Relaxed structures from a DFT study of an interstitial O2 molecule in amorphous In-Ga-Zn oxide (In:Ga:Zn = 2:3:1)

They can include metastable forms and reference structures, such as a clean host or a free molecule. Learned potentials proposed many of the starting structures, and made any amorphous part.

A periodic cell (Ga36In24O104Zn12, net moment 2 μB), relaxed in r2SCAN:
176
Lattice="13.0269 0 0 0 13.0269 0 0 0 13.0269" pbc="T T T"
O 0.813 0.54 0.066
O 9.509 1.709 0.074
O 6.536 6.252 0.131
Ga 9.516 8.724 0.227
Ga 3.891 9.741 0.203
O 11.199 9.597 0.425
Ga 9.957 0.04 0.628
O 3.165 8.039 0.558
O 5.543 10.693 0.584
O 3.308 0.213 0.835
Ga 1.945 11.957 0.848
O 8.488 12.029 0.954
In 4.357 3.956 1.13
Ga 4.918 12.412 1.091
O 6.052 2.609 1.247
Zn 6.763 9.213 1.243
In 9.993 3.348 1.346
O 2.467 3.124 1.385
Ga 12.655 4.704 1.432
O 0.606 6.313 1.351
O 12.067 2.848 1.474
O 3.297 10.85 1.769
In 12.746 0.87 1.923
O 9.303 8.101 1.938
O 0.422 11.72 1.897
Ga 6.634 6.205 1.971
O 10.876 5.119 2.218
Zn 3.861 7.362 2.204
In 12.338 9.978 2.199
O 10.789 0.281 2.279
O 5.878 7.878 2.373
O 8.208 5.476 2.517
O 6.071 12.998 2.463
Ga 7.585 11.869 2.567
Ga 6.726 1.751 2.727
O 8.583 2.44 2.738
O 5.36 5.01 2.668
Ga 9.75 6.5 2.848
O 2.902 5.91 3.025
O 0.881 8.917 2.978
O 7.431 10.057 3.002
Ga 1.769 3.017 3.065
O 0.524 4.364 3.223
O 1.146 1.302 3.352
In 1.041 6.819 3.366
In 2.617 10.163 3.546
O 10.693 10.228 3.456
Ga 9.074 9.288 3.677
O 3.649 8.394 3.865
Zn 5.601 9.197 4.027
O 8.218 12.796 3.965
In 9.834 1.074 4.09
In 7.975 4.037 4.138
Ga 4.101 4.995 4.051
O 12.141 6.586 4.062
O 6.218 2.707 4.224
O 3.232 3.345 4.233
In 11.797 4.505 4.339
O 9.527 7.6 4.366
O 4.651 10.825 4.513
O 11.262 2.46 4.657
O 9.804 4.841 4.922
O 1.469 11.115 4.876
Zn 11.437 7.918 5.141
Zn 11.148 11.192 5.056
In 1.166 0.131 5.152
O 3.32 0.439 5.287
O 7.182 5.562 5.254
O 8.657 10.028 5.472
O 8.574 2.306 5.569
O 1.609 7.167 5.561
Ga 3.439 7.689 5.592
Ga 4.655 12.263 5.578
O 12.275 12.717 5.561
Ga 3.188 2.224 5.695
O 4.336 5.864 5.654
O 5.327 8.269 5.93
O 9.924 12.618 5.894
O 6.195 0.104 6.041
Zn 9.03 6.342 5.994
O 11.985 9.601 6.011
In 7.964 12.012 5.988
O 1.407 2.027 6.172
In 6.617 2.136 6.234
Ga 6.226 6.632 6.33
In 10.251 3.171 6.438
In 1.002 9.959 6.547
O 12.182 4.361 6.624
O 2.978 9.207 6.668
O 10.711 7.212 6.828
O 4.551 2.676 6.871
O 2.015 4.537 7.011
Ga 7.979 9.225 7.017
Ga 11.282 0.038 7.087
O 7.763 7.459 7.063
Ga 0.604 3.34 7.159
Ga 1.501 6.303 7.18
Ga 4.744 9.675 7.194
O 6.537 10.395 7.207
O 4.266 11.587 7.386
O 1.044 11.944 7.458
In 4.051 4.805 7.626
O 11.075 1.722 7.74
O 9.471 4.678 7.741
O 5.899 5.724 7.93
In 11.112 8.984 7.9
O 3.128 6.726 8.006
O 8.111 12.592 8.138
O 7.129 2.772 8.188
In 11.292 5.761 8.205
Ga 2.733 12.147 8.204
O 0.225 6.656 8.4
O 9.201 9.647 8.365
O 11.351 11.795 8.501
O 2.858 0.937 8.629
O 0.053 9.436 8.57
Zn 6.195 11.863 8.557
Ga 4.494 1.897 8.673
O 0.413 2.867 8.922
Ga 8.272 4.019 8.949
O 4.773 8.963 8.947
O 5.631 0.618 9.179
Ga 0.125 11.451 9.168
O 4.11 3.554 9.311
Zn 11.235 2.497 9.489
Ga 3.585 7.652 9.512
O 2.13 11.087 9.537
In 9.366 11.503 9.456
In 7.634 1.158 9.58
Ga 6.424 6.38 9.559
O 10.965 7.544 9.591
Ga 1.45 1.539 9.67
Ga 0.241 7.901 9.778
O 9.282 2.677 9.892
O 11.498 4.7 9.988
O 0.349 0.116 10.1
O 7.244 7.953 10.085
O 7.682 5.217 10.213
Zn 9.194 8.358 10.248
O 6.713 10.9 10.25
O 4.697 6.384 10.384
O 2.088 8.321 10.39
Ga 5.978 9.264 10.395
O 10.001 10.104 10.913
O 12.978 10.568 10.947
O 4.211 12.047 10.948
O 8.618 12.821 10.915
In 0.185 3.875 11.034
O 1.694 5.371 10.957
Ga 1.772 10.075 10.964
O 3.576 0.029 11.115
In 3.455 4.287 11.107
O 1.886 2.511 11.19
O 11.896 2.169 11.266
O 7.153 2.4 11.324
In 11.247 6.234 11.496
O 12.932 7.534 11.55
Ga 12.569 0.558 11.735
Ga 8.931 2.755 11.718
O 4.816 8.862 11.757
Ga 11.435 10.591 11.922
Zn 8.089 5.778 12.143
O 9.525 7.261 12.06
In 7.367 11.58 12.168
O 4.334 2.77 12.306
Zn 4.878 6.97 12.372
O 11.272 12.405 12.446
O 2.408 10.68 12.51
Ga 5.941 1.884 12.555
O 9.276 4.325 12.604
O 12.31 4.857 12.634
In 1.636 6.678 12.638
O 5.962 0.079 12.686
O 7.935 9.546 12.808
O 3.663 5.481 12.877
Zn 2.514 1.771 12.955

A periodic cell (Ga36In24O104Zn12, net moment 2 μB), relaxed in HSE06:
176
Lattice="13.0269 0 0 0 13.0269 0 0 0 13.0269" pbc="T T T"
O 0.813 0.547 0.083
O 9.513 1.706 0.067
O 6.544 6.272 0.142
Ga 9.518 8.724 0.227
Ga 3.87 9.724 0.213
O 11.2 9.603 0.416
O 3.16 8.002 0.541
Ga 9.972 0.049 0.629
O 5.502 10.687 0.625
O 3.315 0.164 0.856
Ga 1.946 11.919 0.87
O 8.5 12.044 0.938
In 4.366 3.943 1.118
Ga 4.953 12.424 1.075
O 6.056 2.61 1.232
In 9.986 3.345 1.338
O 0.603 6.3 1.349
Zn 6.76 9.239 1.251
O 2.5 3.1 1.408
Ga 12.622 4.713 1.431
O 12.048 2.853 1.457
O 3.219 10.767 1.778
In 12.745 0.883 1.917
O 9.317 8.106 1.935
O 0.398 11.72 1.881
Ga 6.614 6.214 1.977
O 10.852 5.121 2.224
Zn 3.849 7.363 2.212
In 12.329 9.983 2.189
O 10.796 0.304 2.277
O 5.868 7.891 2.38
O 6.102 13.018 2.444
O 8.18 5.498 2.548
Ga 7.609 11.884 2.557
Ga 6.734 1.772 2.719
O 8.584 2.461 2.736
O 5.322 5.027 2.653
Ga 9.73 6.505 2.843
O 2.877 5.921 3.038
O 0.841 8.909 2.994
O 7.462 10.077 2.988
Ga 1.765 3.02 3.068
O 0.499 4.342 3.207
O 1.128 1.308 3.35
In 1.026 6.818 3.362
O 10.71 10.231 3.463
In 2.586 10.14 3.571
Ga 9.086 9.304 3.677
O 3.628 8.389 3.877
Zn 5.569 9.195 4.031
O 8.242 12.804 3.955
In 9.83 1.094 4.083
Ga 4.076 5.001 4.051
O 12.157 6.563 4.082
O 6.234 2.715 4.222
O 3.217 3.351 4.245
In 7.981 4.046 4.152
In 11.793 4.503 4.345
O 9.542 7.614 4.356
O 4.637 10.829 4.509
O 11.246 2.469 4.659
O 9.806 4.84 4.931
O 1.472 11.123 4.891
In 1.172 0.14 5.138
Zn 11.445 7.908 5.143
Zn 11.168 11.19 5.072
O 3.323 0.445 5.287
O 7.185 5.56 5.27
O 8.645 10.049 5.467
O 8.572 2.317 5.565
O 1.615 7.137 5.564
Ga 3.428 7.68 5.6
Ga 4.654 12.261 5.577
O 12.3 12.715 5.581
Ga 3.19 2.225 5.7
O 4.332 5.857 5.654
O 5.306 8.264 5.937
O 9.941 12.631 5.884
O 6.206 0.1 6.016
Zn 9.028 6.358 5.984
O 11.998 9.59 6.03
In 7.985 12.03 5.974
O 1.413 2.023 6.174
In 6.62 2.127 6.225
Ga 6.226 6.638 6.331
In 10.245 3.175 6.435
O 12.19 4.352 6.625
In 1 9.982 6.565
O 2.959 9.203 6.671
O 10.72 7.195 6.829
O 4.556 2.674 6.873
O 2.021 4.524 7.037
O 7.76 7.483 7.039
Ga 7.979 9.245 7.014
Ga 11.29 0.06 7.082
Ga 0.607 3.331 7.165
Ga 1.502 6.287 7.181
Ga 4.731 9.675 7.195
O 6.524 10.389 7.208
O 4.252 11.586 7.375
O 1.046 11.939 7.477
In 4.055 4.808 7.633
O 11.068 1.738 7.734
O 9.491 4.66 7.758
O 5.89 5.74 7.929
In 11.121 8.946 7.904
O 3.122 6.715 8.012
O 8.121 12.582 8.124
O 7.153 2.763 8.171
In 11.299 5.749 8.201
Ga 2.734 12.154 8.211
O 9.229 9.662 8.339
O 0.223 6.663 8.391
O 11.362 11.841 8.511
O 2.86 0.94 8.646
O 0.041 9.437 8.579
Zn 6.215 11.851 8.559
Ga 4.493 1.898 8.668
O 0.414 2.86 8.924
Ga 8.277 4.013 8.953
O 4.768 8.974 8.95
O 5.644 0.624 9.148
Ga 0.125 11.464 9.176
O 4.113 3.556 9.315
In 9.398 11.511 9.427
Zn 11.23 2.508 9.49
Ga 3.595 7.653 9.501
O 2.129 11.099 9.542
In 7.64 1.154 9.559
Ga 6.425 6.383 9.558
O 10.935 7.525 9.582
Ga 1.448 1.546 9.68
Ga 0.288 7.903 9.762
O 9.277 2.675 9.905
O 11.515 4.712 9.988
O 0.367 0.117 10.119
O 7.241 7.959 10.076
O 7.675 5.213 10.205
Zn 9.191 8.368 10.246
O 6.699 10.894 10.266
O 4.706 6.403 10.376
O 2.103 8.339 10.364
Ga 5.968 9.26 10.404
O 10.006 10.121 10.897
O 12.977 10.574 10.947
O 4.224 12.042 10.939
O 8.622 12.812 10.874
O 1.686 5.347 10.992
Ga 1.769 10.082 10.958
O 3.61 0.015 11.117
In 0.167 3.873 11.055
In 3.428 4.242 11.115
O 1.876 2.512 11.203
O 11.912 2.165 11.259
O 7.145 2.372 11.308
In 11.27 6.269 11.467
O 12.959 7.534 11.525
Ga 12.582 0.561 11.743
Ga 8.907 2.745 11.723
O 4.828 8.861 11.778
Ga 11.432 10.601 11.916
Zn 8.093 5.784 12.145
O 9.542 7.264 12.062
In 7.405 11.586 12.145
O 4.326 2.737 12.308
Zn 4.878 6.954 12.362
O 11.279 12.412 12.445
Ga 5.94 1.873 12.546
O 2.408 10.675 12.501
O 9.223 4.301 12.63
O 12.278 4.878 12.631
In 1.635 6.655 12.649
O 5.989 0.067 12.676
O 7.947 9.567 12.817
O 3.678 5.444 12.857
Zn 2.519 1.745 12.981

A periodic cell (Ga36In24O104Zn12, charge -1, net moment 1 μB), relaxed in r2SCAN:
176
Lattice="13.0269 0 0 0 13.0269 0 0 0 13.0269" pbc="T T T"
Zn 2.426 1.722 0.029
O 9.481 1.772 0.116
O 6.497 6.208 0.128
Ga 9.443 8.757 0.164
Ga 3.957 9.719 0.175
O 0.608 0.679 0.309
O 3.169 8.022 0.497
O 11.101 9.445 0.459
O 0.233 10.806 0.51
Ga 9.911 0.059 0.579
O 5.554 10.73 0.679
Ga 1.848 11.703 0.746
O 3.135 0.095 0.832
O 8.407 12.1 0.969
Ga 4.807 12.431 1.046
In 4.359 3.979 1.113
O 6.044 2.635 1.213
Zn 6.827 9.22 1.28
O 2.497 3.125 1.437
In 9.807 3.531 1.365
Ga 12.539 4.973 1.437
O 0.541 6.56 1.386
O 11.875 3.147 1.456
O 3.172 10.654 1.742
O 9.016 8.173 1.883
In 12.565 1.31 2.023
Ga 6.588 6.224 1.961
In 12.326 9.87 2.127
O 10.734 0.383 2.246
O 10.789 5.345 2.186
Zn 3.811 7.448 2.199
O 5.984 0.04 2.414
O 5.844 7.9 2.366
O 8.165 5.46 2.486
Ga 7.478 11.924 2.572
Ga 6.648 1.802 2.731
O 5.354 5.005 2.68
O 1.208 12.13 2.742
O 8.5 2.516 2.752
Ga 9.598 6.636 2.772
O 2.89 5.943 2.994
O 12.935 11.946 3.034
Ga 1.77 3.217 3.093
O 7.401 10.118 3.053
O 0.469 4.51 3.157
O 0.825 9.042 3.245
In 1.067 6.917 3.432
O 0.962 1.607 3.466
O 10.712 10.227 3.482
Ga 9.051 9.401 3.732
In 2.648 10.229 3.657
O 3.618 8.4 3.913
In 9.744 1.14 4.036
Zn 5.591 9.214 4.033
O 8.146 12.842 3.968
Ga 4.102 5.078 4.054
O 12.19 6.629 4.145
In 7.915 4.088 4.179
O 6.168 2.743 4.252
O 3.184 3.468 4.305
In 11.768 4.587 4.335
O 9.533 7.679 4.323
O 4.692 10.894 4.396
O 11.236 2.493 4.574
O 9.778 4.849 4.947
In 1.202 0.183 5.026
Zn 11.294 11.234 5.039
O 3.395 0.549 5.072
Zn 11.462 8.017 5.117
O 7.19 5.728 5.158
O 1.805 11.219 5.212
O 8.681 10.086 5.54
Ga 4.635 12.301 5.517
O 8.546 2.337 5.569
O 1.656 7.104 5.591
Ga 3.196 2.255 5.695
O 4.367 5.894 5.673
Ga 3.449 7.703 5.654
O 10.021 12.711 5.785
Zn 9.046 6.427 5.947
O 5.341 8.327 5.928
O 12.507 12.543 5.9
O 6.215 0.092 6.048
In 8.039 12.074 6.023
O 12.008 9.637 6.065
In 6.593 2.112 6.245
O 1.458 1.945 6.266
Ga 6.24 6.697 6.338
In 10.251 3.186 6.407
O 12.209 4.33 6.614
In 1.019 10.02 6.694
O 10.735 7.199 6.782
O 2.985 9.151 6.795
O 4.548 2.655 6.907
O 2.033 4.477 7.037
Ga 11.267 0.091 7.117
O 7.79 7.504 7.071
Ga 7.99 9.276 7.087
Ga 0.615 3.287 7.188
Ga 1.504 6.242 7.198
Ga 4.743 9.71 7.248
O 6.544 10.421 7.25
O 4.26 11.621 7.258
In 4.088 4.782 7.635
O 11.081 1.783 7.738
O 9.473 4.651 7.747
O 5.943 5.719 7.903
In 11.108 8.918 7.931
O 3.135 6.657 8.022
O 1.177 11.756 7.96
O 7.119 2.747 8.194
In 11.288 5.743 8.185
O 8.207 12.572 8.182
O 0.237 6.62 8.425
O 9.23 9.671 8.432
Ga 2.922 12.109 8.432
O 0.028 9.364 8.571
Zn 6.223 11.857 8.577
O 11.28 11.927 8.591
Ga 4.512 1.889 8.73
O 2.898 0.921 8.792
Ga 8.263 4.002 8.945
O 4.962 8.778 8.885
O 0.426 2.835 8.96
O 5.64 0.584 9.205
O 4.136 3.555 9.343
Ga 12.951 11.556 9.303
Zn 11.225 2.567 9.502
Ga 6.449 6.401 9.537
O 10.821 7.432 9.544
Ga 3.655 7.615 9.48
In 7.651 1.131 9.589
In 9.411 11.469 9.644
O 3.293 10.94 9.702
Ga 1.456 1.538 9.763
Ga 0.415 7.929 9.751
O 9.266 2.661 9.904
O 11.502 4.68 9.978
O 7.301 7.933 10.128
O 7.66 5.192 10.196
O 0.41 0.117 10.306
O 2.195 8.358 10.329
Zn 9.234 8.411 10.277
O 6.747 10.893 10.254
O 4.729 6.345 10.382
Ga 6.024 9.251 10.397
Ga 2.088 10.208 10.792
O 0.221 10.56 10.838
O 1.685 5.401 10.946
O 10.347 10.082 10.942
O 8.571 12.825 11
In 0.168 3.909 11.069
In 3.424 4.283 11.122
O 11.862 2.225 11.296
O 7.129 2.378 11.321
O 1.843 2.524 11.288
In 11.248 6.327 11.409
O 12.945 7.608 11.476
Ga 8.902 2.759 11.727
O 4.931 8.831 11.795
Ga 12.502 0.632 11.872
Zn 8.05 5.83 12.091
O 9.492 7.256 12.059
Ga 11.833 10.556 12.158
In 7.249 11.61 12.206
O 4.281 2.753 12.316
O 2.746 10.813 12.335
Zn 4.855 6.947 12.365
O 11.205 12.412 12.397
Ga 5.886 1.881 12.526
O 5.778 0.075 12.597
O 9.216 4.364 12.564
O 12.383 5.054 12.614
In 1.585 6.726 12.631
O 7.877 9.594 12.738
O 3.624 5.473 12.877

A periodic cell (Ga36In24O104Zn12, charge -1, net moment 1 μB), relaxed in HSE06:
176
Lattice="13.0269 0 0 0 13.0269 0 0 0 13.0269" pbc="T T T"
Zn 2.417 1.674 0.064
O 9.483 1.771 0.115
O 6.522 6.24 0.135
Ga 9.45 8.754 0.161
Ga 3.97 9.661 0.179
O 0.578 0.761 0.32
O 11.11 9.445 0.44
O 3.2 7.939 0.469
O 0.215 10.825 0.516
Ga 9.93 0.074 0.601
O 5.526 10.705 0.706
O 3.132 0.002 0.824
Ga 1.879 11.591 0.773
O 8.424 12.115 0.962
Ga 4.835 12.418 1.024
In 4.369 3.932 1.115
O 6.054 2.619 1.201
Zn 6.837 9.231 1.287
In 9.793 3.534 1.361
Ga 12.506 4.985 1.436
O 0.547 6.537 1.38
O 2.533 3.075 1.478
O 11.845 3.167 1.463
O 3.122 10.521 1.763
O 9.023 8.173 1.872
In 12.561 1.353 2.031
Ga 6.571 6.225 1.962
In 12.32 9.852 2.115
O 10.763 5.356 2.186
Zn 3.806 7.435 2.211
O 10.749 0.409 2.259
O 6.001 0.045 2.395
O 5.842 7.904 2.376
O 8.139 5.478 2.519
Ga 7.498 11.937 2.563
Ga 6.66 1.806 2.728
O 5.321 5.014 2.664
O 1.17 12.133 2.737
O 8.502 2.533 2.752
Ga 9.577 6.643 2.771
O 2.868 5.941 3.012
O 7.424 10.137 3.045
O 12.944 11.897 3.039
Ga 1.767 3.215 3.109
O 0.451 4.49 3.146
O 0.8 9.013 3.233
In 1.056 6.905 3.431
O 0.939 1.615 3.487
O 10.723 10.224 3.478
Ga 9.059 9.418 3.735
In 2.629 10.194 3.689
O 3.609 8.385 3.927
In 9.744 1.159 4.035
Zn 5.564 9.21 4.032
O 8.153 12.865 3.956
Ga 4.086 5.078 4.057
O 6.184 2.743 4.249
In 7.925 4.091 4.189
O 12.199 6.61 4.155
O 3.176 3.47 4.323
In 11.767 4.585 4.34
O 9.537 7.694 4.313
O 4.67 10.89 4.41
O 11.22 2.509 4.582
In 1.205 0.197 5.037
O 9.784 4.853 4.951
Zn 11.303 11.233 5.045
O 3.39 0.553 5.098
Zn 11.466 8.01 5.113
O 7.198 5.704 5.193
O 1.767 11.219 5.196
O 8.674 10.113 5.534
Ga 4.635 12.303 5.522
O 8.544 2.351 5.568
O 1.662 7.079 5.591
Ga 3.197 2.261 5.712
O 4.371 5.887 5.671
Ga 3.445 7.69 5.667
O 10.025 12.721 5.774
Zn 9.047 6.439 5.939
O 5.329 8.323 5.935
O 12.51 12.567 5.899
O 6.221 0.098 6.025
In 8.047 12.095 6.01
O 12.02 9.636 6.064
In 6.596 2.113 6.239
O 1.462 1.954 6.274
Ga 6.242 6.702 6.337
In 10.245 3.2 6.405
O 12.218 4.331 6.614
In 1.017 10.039 6.706
O 10.742 7.198 6.784
O 2.973 9.161 6.778
O 4.555 2.664 6.915
O 7.788 7.532 7.042
Ga 11.265 0.114 7.103
O 2.047 4.472 7.069
Ga 7.989 9.299 7.081
Ga 0.619 3.293 7.196
Ga 1.513 6.233 7.197
Ga 4.738 9.717 7.235
O 6.536 10.427 7.245
O 4.247 11.623 7.257
O 11.06 1.798 7.728
In 4.098 4.793 7.652
O 9.498 4.645 7.765
O 5.94 5.739 7.903
In 11.115 8.912 7.916
O 3.146 6.665 8.004
O 1.185 11.753 7.976
O 7.144 2.749 8.176
In 11.301 5.748 8.18
O 8.208 12.574 8.165
O 0.247 6.619 8.419
O 9.252 9.688 8.407
Ga 2.927 12.131 8.439
O 0.019 9.364 8.559
Zn 6.237 11.85 8.59
O 11.289 11.966 8.587
Ga 4.508 1.898 8.73
O 2.891 0.943 8.796
Ga 8.271 4.005 8.947
O 4.94 8.826 8.889
O 0.417 2.833 8.959
O 5.65 0.601 9.175
Ga 12.949 11.589 9.31
O 4.143 3.563 9.356
Zn 11.213 2.587 9.493
Ga 6.455 6.411 9.535
O 10.839 7.449 9.534
Ga 3.666 7.626 9.46
In 7.653 1.137 9.568
In 9.432 11.486 9.613
Ga 0.425 7.938 9.73
Ga 1.446 1.548 9.769
O 3.29 11.034 9.762
O 9.254 2.666 9.916
O 11.514 4.707 9.976
O 7.308 7.951 10.093
O 7.659 5.199 10.187
O 0.404 0.133 10.319
O 2.199 8.386 10.269
Zn 9.245 8.43 10.266
O 6.741 10.891 10.267
O 4.741 6.378 10.361
Ga 6.022 9.25 10.399
Ga 2.084 10.215 10.776
O 0.217 10.573 10.828
O 10.345 10.113 10.928
O 1.683 5.368 10.997
O 8.573 12.824 10.956
In 0.142 3.912 11.088
In 3.386 4.199 11.146
O 11.857 2.236 11.281
O 7.118 2.354 11.313
O 1.824 2.526 11.295
In 11.274 6.361 11.39
O 12.983 7.599 11.459
Ga 8.88 2.747 11.734
O 4.965 8.811 11.809
Ga 12.499 0.658 11.883
O 9.512 7.266 12.041
Zn 8.061 5.839 12.086
Ga 11.827 10.579 12.151
In 7.295 11.612 12.188
O 4.257 2.668 12.33
Zn 4.861 6.905 12.346
O 2.727 10.707 12.356
O 11.211 12.431 12.408
Ga 5.886 1.853 12.519
O 5.812 0.047 12.592
O 9.162 4.342 12.587
O 12.338 5.063 12.613
In 1.586 6.706 12.638
O 7.898 9.616 12.748
O 3.672 5.394 12.855

A periodic cell (Ga36In24O104Zn12, charge -2), relaxed in r2SCAN:
176
Lattice="13.0269 0 0 0 13.0269 0 0 0 13.0269" pbc="T T T"
Zn 2.435 1.777 0.003
O 9.469 1.754 0.076
O 6.507 6.223 0.141
Ga 9.491 8.753 0.194
Ga 3.986 9.754 0.161
O 0.642 0.649 0.283
O 3.161 8.083 0.529
O 11.118 9.493 0.502
O 0.241 10.857 0.486
Ga 9.888 0.047 0.56
O 5.658 10.7 0.583
O 3.177 0.173 0.742
Ga 1.826 11.851 0.751
O 8.399 12.079 0.962
In 4.364 4.002 1.107
Ga 4.763 12.347 1.092
O 6.018 2.623 1.217
Zn 6.861 9.208 1.259
O 2.481 3.187 1.411
In 9.888 3.439 1.35
Ga 12.562 4.899 1.435
O 0.553 6.492 1.357
O 11.95 3.044 1.501
O 3.441 10.821 1.732
O 9.059 8.153 1.904
Ga 6.591 6.24 1.977
In 12.604 1.125 2.067
O 10.662 0.401 2.229
O 10.796 5.273 2.2
Zn 3.816 7.486 2.215
In 12.354 10.072 2.179
O 5.976 0.012 2.416
O 5.848 7.915 2.368
O 8.156 5.49 2.523
Ga 7.48 11.915 2.569
Ga 6.634 1.778 2.722
O 8.493 2.509 2.735
O 5.342 5.025 2.684
O 1.398 12.033 2.684
Ga 9.634 6.608 2.794
O 2.883 5.996 3.015
O 7.413 10.107 3.042
O 12.973 12.104 3.013
Ga 1.763 3.222 3.075
O 0.478 4.527 3.18
O 0.846 9.066 3.177
In 1.033 6.951 3.395
O 0.994 1.624 3.47
O 10.699 10.253 3.505
In 2.619 10.328 3.572
Ga 9.058 9.389 3.733
O 3.597 8.482 3.892
In 9.729 1.136 4.031
Zn 5.583 9.249 4.016
O 8.127 12.837 3.976
Ga 4.079 5.091 4.054
O 12.156 6.639 4.114
O 6.164 2.73 4.238
In 7.916 4.077 4.159
O 3.184 3.472 4.291
In 11.766 4.573 4.33
O 9.522 7.668 4.342
O 4.708 10.912 4.421
O 11.222 2.482 4.594
In 1.191 0.125 4.933
O 9.776 4.848 4.943
Zn 11.314 11.245 5.048
O 3.398 0.543 5.06
Zn 11.449 8.012 5.125
O 7.174 5.663 5.217
O 1.851 11.198 5.258
O 8.674 10.084 5.541
Ga 4.631 12.308 5.54
O 8.533 2.339 5.566
O 1.631 7.138 5.586
Ga 3.427 7.746 5.605
Ga 3.164 2.242 5.675
O 4.341 5.922 5.67
O 10.02 12.72 5.791
O 5.337 8.33 5.902
O 12.521 12.534 5.925
Zn 9.031 6.404 5.961
In 8.037 12.075 6.027
O 6.212 0.096 6.084
O 12.004 9.626 6.072
O 1.436 1.917 6.249
In 6.578 2.122 6.236
Ga 6.219 6.698 6.336
In 10.24 3.18 6.408
O 12.199 4.324 6.61
In 1.024 10.002 6.697
O 10.727 7.187 6.79
O 2.99 9.118 6.838
O 4.526 2.652 6.892
O 2.018 4.481 6.99
Ga 11.27 0.095 7.121
O 7.774 7.501 7.068
Ga 7.992 9.271 7.085
Ga 0.613 3.273 7.163
Ga 1.501 6.25 7.185
Ga 4.75 9.698 7.236
O 6.545 10.411 7.254
O 4.266 11.611 7.283
In 4.07 4.777 7.615
O 11.055 1.78 7.755
O 9.465 4.646 7.751
O 5.92 5.726 7.908
In 11.105 8.904 7.944
O 1.185 11.719 7.987
O 3.103 6.616 8.076
O 7.105 2.743 8.194
In 11.289 5.731 8.187
O 8.203 12.566 8.189
O 0.236 6.603 8.429
O 9.228 9.661 8.436
Ga 2.923 12.092 8.455
O 0.027 9.334 8.571
Zn 6.21 11.856 8.569
O 11.275 11.927 8.596
Ga 4.5 1.888 8.718
O 2.892 0.911 8.789
O 0.429 2.839 8.942
Ga 8.25 3.995 8.944
O 4.97 8.759 8.873
O 5.626 0.584 9.204
O 4.115 3.555 9.327
Ga 12.944 11.553 9.309
Zn 11.204 2.568 9.516
Ga 6.446 6.391 9.541
Ga 3.654 7.618 9.488
In 7.636 1.12 9.595
O 10.811 7.415 9.555
In 9.406 11.46 9.651
Ga 1.449 1.54 9.75
Ga 0.424 7.915 9.756
O 3.308 10.952 9.751
O 9.24 2.661 9.919
O 11.501 4.665 9.974
O 7.302 7.919 10.141
O 7.654 5.182 10.207
O 6.75 10.882 10.24
O 0.411 0.113 10.3
O 2.196 8.362 10.346
Zn 9.239 8.413 10.314
O 4.728 6.335 10.393
Ga 6.026 9.244 10.382
Ga 2.084 10.219 10.824
O 0.216 10.546 10.832
O 10.37 10.075 10.933
O 1.676 5.407 10.975
O 8.556 12.811 11.004
In 0.172 3.906 11.07
In 3.441 4.328 11.105
O 11.878 2.216 11.289
O 7.081 2.357 11.323
O 1.848 2.538 11.264
In 11.258 6.311 11.416
O 12.953 7.586 11.483
Ga 8.835 2.772 11.736
O 4.896 8.826 11.755
Ga 12.507 0.626 11.871
Zn 8.065 5.839 12.112
O 9.518 7.247 12.082
Ga 11.845 10.562 12.173
In 7.226 11.59 12.21
O 4.289 2.809 12.303
Zn 4.878 6.965 12.369
O 2.701 10.808 12.389
O 11.198 12.418 12.388
Ga 5.841 1.845 12.539
O 5.756 0.051 12.624
O 9.18 4.344 12.607
O 12.301 4.976 12.624
In 1.623 6.759 12.642
O 7.929 9.558 12.718
O 3.632 5.519 12.882
